Relaxed structures: I4/mmm Hf3Te2(001) on Fdd2 Sr3As4(110)

10 cells of Hf3Te2(001) on 2 of Sr3As4(110), with [130] along [1-10]; the film is strained by +2.8% and +0.0% in the plane and −0.6% along its normal. The learned potential PET-MAD placed the film on the substrate, for up to three pairs of terminations. DFT then relaxed up to 6 Å on each side of the interface, with the rest of the substrate held and the rest of the film rigid, and the same atoms of each slab alone.

The interface (64 As, 60 Hf, 48 Sr and 40 Te atoms), relaxed in r2SCAN+rVV10:
212
Lattice="0 11.6323 0 -11.9673 0 0 0 0 53.76" pbc="T T F"
As -11.874 8.869 7.006
As -5.891 8.869 7.006
Sr -10.629 6.184 7.86
Sr -4.645 6.184 7.86
Sr -6.062 0.095 7.983
Sr -0.079 0.095 7.983
As -6.018 3.261 8.569
As -0.035 3.261 8.569
As -7.526 5.221 8.692
As -1.542 5.221 8.692
As -10.266 9.26 8.793
As -4.282 9.26 8.793
Sr -7.408 8.394 9.702
Sr -1.425 8.394 9.702
Sr -8.975 2.768 9.874
Sr -2.991 2.768 9.874
As -7.66 0.033 10.553
As -1.677 0.033 10.553
As -11.935 1.852 10.703
As -5.951 1.852 10.703
As -10.412 7.593 10.715
As -4.428 7.593 10.715
Sr -6.142 4.958 11.6
Sr -0.159 4.958 11.6
Sr -10.628 10.704 11.672
Sr -4.644 10.704 11.672
As -6.093 7.98 12.512
As -0.109 7.98 12.512
As -9.085 4.154 12.652
As -3.101 4.154 12.652
Sr -7.63 1.411 13.506
Sr -1.646 1.411 13.506
Sr -9.126 7.187 13.555
Sr -3.142 7.187 13.555
As -8.961 10.291 14.431
As -2.978 10.291 14.431
As -10.581 0.531 14.476
As -4.597 0.531 14.476
As -7.465 4.54 14.486
As -1.482 4.54 14.486
Sr -10.464 3.69 15.441
Sr -4.48 3.69 15.441
Sr -11.96 9.506 15.441
Sr -5.976 9.506 15.441
As -7.465 2.841 16.397
As -1.482 2.841 16.397
As -10.581 6.849 16.407
As -4.597 6.849 16.407
As -8.961 8.722 16.451
As -2.978 8.722 16.451
Sr -9.126 0.194 17.328
Sr -3.142 0.194 17.328
Sr -7.63 5.969 17.377
Sr -1.646 5.969 17.377
As -9.085 3.227 18.23
As -3.101 3.227 18.23
As -6.093 11.033 18.371
As -0.109 11.033 18.371
Sr -10.622 8.29 19.224
Sr -4.638 8.29 19.224
Sr -6.134 2.433 19.273
Sr -0.15 2.433 19.273
As -11.953 5.538 20.15
As -5.969 5.538 20.15
As -7.589 7.41 20.194
As -1.605 7.41 20.194
As -10.457 11.419 20.204
As -4.474 11.419 20.204
Sr -8.968 4.753 21.16
Sr -2.984 4.753 21.16
Sr -7.472 10.569 21.16
Sr -1.488 10.569 21.16
As -7.589 2.096 22.125
As -1.605 2.096 22.125
As -10.457 9.72 22.116
As -4.474 9.72 22.116
As -11.953 3.969 22.169
As -5.969 3.969 22.169
Sr -6.134 7.073 23.046
Sr -0.15 7.073 23.046
Sr -10.622 1.216 23.095
Sr -4.638 1.216 23.095
As -6.093 10.106 23.948
As -0.109 10.106 23.948
As -3.135 6.245 24.033
As -9.047 6.325 23.962
Sr -1.701 3.505 24.919
Sr -7.632 3.558 24.968
Sr -9.119 9.338 24.965
Sr -3.168 9.258 25.016
As -7.445 6.694 25.847
As -2.999 0.722 25.916
As -8.951 0.806 25.902
As -1.488 6.641 25.852
As -4.678 2.547 26.125
As -10.682 2.606 26.065
Sr -10.463 5.906 26.639
Sr -0.036 11.512 26.741
Sr -4.48 5.81 26.847
Sr -6.008 11.466 26.814
As -1.197 4.918 27.693
As -10.59 9.009 27.755
As -7.444 5.123 27.862
As -4.568 8.919 27.92
As -3.061 10.847 28.001
As -9.121 10.994 27.983
Sr -7.747 8.201 28.725
Sr -3.021 2.257 28.779
Sr -9.221 2.561 28.781
Sr -1.621 8.015 28.851
As -2.881 5.14 29.356
As -9.297 5.601 29.374
Te -0.826 1.855 31.694
Te -10.401 8.855 31.742
Te -5.624 11.168 31.724
Te -9.216 0.699 31.763
Te -4.475 3.012 31.781
Te -7.968 4.133 31.834
Te -11.629 5.367 31.756
Te -6.763 7.663 31.808
Te -2.012 10.012 31.754
Te -3.243 6.611 31.877
Hf -2.04 4.205 33.005
Hf -9.214 6.5 32.999
Hf -3.229 0.689 33.08
Hf -6.812 1.829 33.147
Hf -10.412 3.044 33.094
Hf -5.606 5.346 33.109
Hf -0.809 7.682 33.127
Hf -4.425 8.889 33.136
Hf -8.007 10.009 33.083
Hf -11.598 11.168 33.075
Hf -0.848 1.871 34.74
Hf -9.222 0.699 34.767
Hf -4.384 3.023 34.771
Hf -8.018 4.177 34.79
Hf -11.602 5.354 34.76
Hf -3.225 6.518 34.805
Hf -6.84 7.675 34.779
Hf -10.374 8.843 34.759
Hf -2.017 10.019 34.766
Hf -5.616 11.174 34.763
Hf -3.223 0.701 36.466
Hf -6.814 1.864 36.466
Hf -10.404 3.027 36.466
Hf -2.027 4.191 36.466
Hf -5.617 5.354 36.466
Hf -9.207 6.517 36.466
Hf -0.83 7.68 36.466
Hf -4.42 8.844 36.466
Hf -8.01 10.007 36.466
Hf -11.601 11.17 36.466
Te -9.205 0.7 37.769
Te -0.828 1.863 37.769
Te -4.418 3.026 37.769
Te -8.008 4.19 37.769
Te -11.598 5.353 37.769
Te -3.221 6.516 37.769
Te -6.811 7.679 37.769
Te -10.401 8.843 37.769
Te -2.024 10.006 37.769
Te -5.614 11.169 37.769
Te -3.221 0.7 40.853
Te -6.811 1.863 40.853
Te -10.401 3.026 40.853
Te -2.024 4.189 40.853
Te -5.614 5.353 40.853
Te -9.204 6.516 40.853
Te -0.827 7.679 40.853
Te -4.417 8.842 40.853
Te -8.008 10.005 40.853
Te -11.598 11.169 40.853
Hf -9.207 0.699 42.156
Hf -0.83 1.863 42.156
Hf -4.42 3.026 42.156
Hf -8.01 4.189 42.156
Hf -11.601 5.352 42.156
Hf -3.224 6.515 42.156
Hf -6.814 7.679 42.156
Hf -10.404 8.842 42.156
Hf -2.027 10.005 42.156
Hf -5.617 11.168 42.156
Hf -3.226 0.699 43.836
Hf -6.816 1.862 43.836
Hf -10.406 3.025 43.836
Hf -2.029 4.188 43.836
Hf -5.619 5.351 43.836
Hf -9.21 6.515 43.836
Hf -0.832 7.678 43.836
Hf -4.423 8.841 43.836
Hf -8.013 10.005 43.836
Hf -11.603 11.168 43.836
Hf -9.21 0.7 45.504
Hf -0.832 1.863 45.504
Hf -4.423 3.026 45.504
Hf -8.013 4.189 45.504
Hf -11.603 5.352 45.504
Hf -3.226 6.516 45.504
Hf -6.816 7.679 45.504
Hf -10.406 8.842 45.504
Hf -2.029 10.005 45.504
Hf -5.619 11.169 45.504
Te -3.227 0.699 46.812
Te -6.817 1.862 46.812
Te -10.408 3.025 46.812
Te -2.031 4.188 46.812
Te -5.621 5.351 46.812
Te -9.211 6.515 46.812
Te -0.834 7.678 46.812
Te -4.424 8.841 46.812
Te -8.014 10.004 46.812
Te -11.604 11.168 46.812

The strained slab of I4/mmm Hf3Te2(001) alone (60 Hf and 40 Te atoms), relaxed in r2SCAN+rVV10:
100
Lattice="0 11.6323 0 -11.9673 0 0 0 0 28" pbc="T T F"
Te -9.214 0.702 6.456
Te -0.837 1.865 6.456
Te -4.427 3.028 6.456
Te -8.018 4.191 6.456
Te -11.608 5.355 6.456
Te -3.231 6.518 6.456
Te -6.821 7.681 6.456
Te -10.411 8.844 6.456
Te -2.034 10.008 6.456
Te -5.624 11.171 6.456
Hf -3.23 0.702 7.771
Hf -6.82 1.865 7.771
Hf -10.411 3.028 7.771
Hf -2.034 4.191 7.771
Hf -5.624 5.355 7.771
Hf -9.214 6.518 7.771
Hf -0.837 7.681 7.771
Hf -4.427 8.844 7.771
Hf -8.017 10.008 7.771
Hf -11.607 11.171 7.771
Hf -9.214 0.702 9.456
Hf -0.837 1.865 9.456
Hf -4.427 3.028 9.456
Hf -8.017 4.191 9.456
Hf -11.608 5.355 9.456
Hf -3.231 6.518 9.456
Hf -6.821 7.681 9.456
Hf -10.411 8.844 9.456
Hf -2.034 10.008 9.456
Hf -5.624 11.171 9.456
Hf -3.231 0.702 11.154
Hf -6.821 1.865 11.154
Hf -10.411 3.029 11.154
Hf -2.034 4.192 11.154
Hf -5.625 5.355 11.154
Hf -9.215 6.518 11.154
Hf -0.838 7.682 11.154
Hf -4.428 8.845 11.154
Hf -8.018 10.008 11.154
Hf -11.608 11.171 11.154
Te -9.212 0.701 12.457
Te -0.835 1.864 12.457
Te -4.426 3.028 12.457
Te -8.016 4.191 12.457
Te -11.606 5.354 12.457
Te -3.229 6.518 12.457
Te -6.819 7.681 12.457
Te -10.409 8.844 12.457
Te -2.032 10.007 12.457
Te -5.622 11.17 12.457
Te -3.228 0.701 15.541
Te -6.818 1.864 15.541
Te -10.409 3.027 15.541
Te -2.031 4.191 15.541
Te -5.622 5.354 15.541
Te -9.212 6.517 15.541
Te -0.835 7.68 15.541
Te -4.425 8.844 15.541
Te -8.015 10.007 15.541
Te -11.605 11.17 15.541
Hf -9.215 0.701 16.844
Hf -0.838 1.864 16.844
Hf -4.428 3.027 16.844
Hf -8.018 4.19 16.844
Hf -11.608 5.354 16.844
Hf -3.231 6.517 16.844
Hf -6.821 7.68 16.844
Hf -10.412 8.843 16.844
Hf -2.034 10.006 16.844
Hf -5.625 11.17 16.844
Hf -3.234 0.7 18.524
Hf -6.824 1.863 18.524
Hf -10.414 3.026 18.524
Hf -2.037 4.19 18.524
Hf -5.627 5.353 18.524
Hf -9.217 6.516 18.524
Hf -0.84 7.679 18.524
Hf -4.43 8.842 18.524
Hf -8.021 10.006 18.524
Hf -11.611 11.169 18.524
Hf -9.217 0.701 20.192
Hf -0.84 1.864 20.192
Hf -4.43 3.027 20.192
Hf -8.021 4.191 20.192
Hf -11.611 5.354 20.192
Hf -3.233 6.517 20.192
Hf -6.824 7.68 20.192
Hf -10.414 8.843 20.192
Hf -2.037 10.007 20.192
Hf -5.627 11.17 20.192
Te -3.235 0.7 21.5
Te -6.825 1.863 21.5
Te -10.415 3.026 21.5
Te -2.038 4.189 21.5
Te -5.628 5.353 21.5
Te -9.219 6.516 21.5
Te -0.842 7.679 21.5
Te -4.432 8.842 21.5
Te -8.022 10.006 21.5
Te -11.612 11.169 21.5
